Relaxed surfaces of RbMnZnAs2 (I-4m2)

Miller indices refer to the conventional cell with roughly a = 4.1 Å, c = 14.4 Å. A slab's termination, or an adsorbate's site, needn't be the most stable one. Unless it was free, the lattice is the bulk crystal's, which may come from another functional.

A (001) slab (8 As, 4 Mn, 4 Rb and 4 Zn atoms, net moment 16 μB), relaxed in r2SCAN:
20
Lattice="5.8638 0 0 0 5.8638 0 0 0 30.2242" pbc="T T F"
Rb 0 0 8.361
As 2.932 0 10.106
As 0 2.932 10.106
Zn 4.389 1.475 11.542
Zn 1.475 4.389 11.542
Mn 1.474 1.474 11.555
Mn 4.389 4.389 11.555
As 0 0 12.978
As 2.932 2.932 13
Rb 2.932 0 15.112
Rb 0 2.932 15.112
As 0 0 17.225
As 2.932 2.932 17.246
Zn 1.457 1.457 18.682
Mn 4.406 1.457 18.669
Mn 1.457 4.406 18.669
Zn 4.407 4.407 18.682
As 2.932 0 20.118
As 0 2.932 20.118
Rb 2.932 2.932 21.863

A (001) slab (4 As, 2 Mn, 2 Rb and 2 Zn atoms, net moment 8 μB), relaxed in r2SCAN with the first 4 atoms held:
10
Lattice="4.1463 0 0 0 4.1463 0 0 0 28.0834" pbc="T T F"
Zn 2.073 0 11.531
Mn 0 2.073 11.531
As 0 0 12.971
Rb 2.073 2.073 15.112
Rb 0 0 8.34
As 2.073 2.073 10.016
As 0 0 17.281
Mn 2.073 0 18.703
Zn 0 2.073 18.683
As 2.073 2.073 20.053
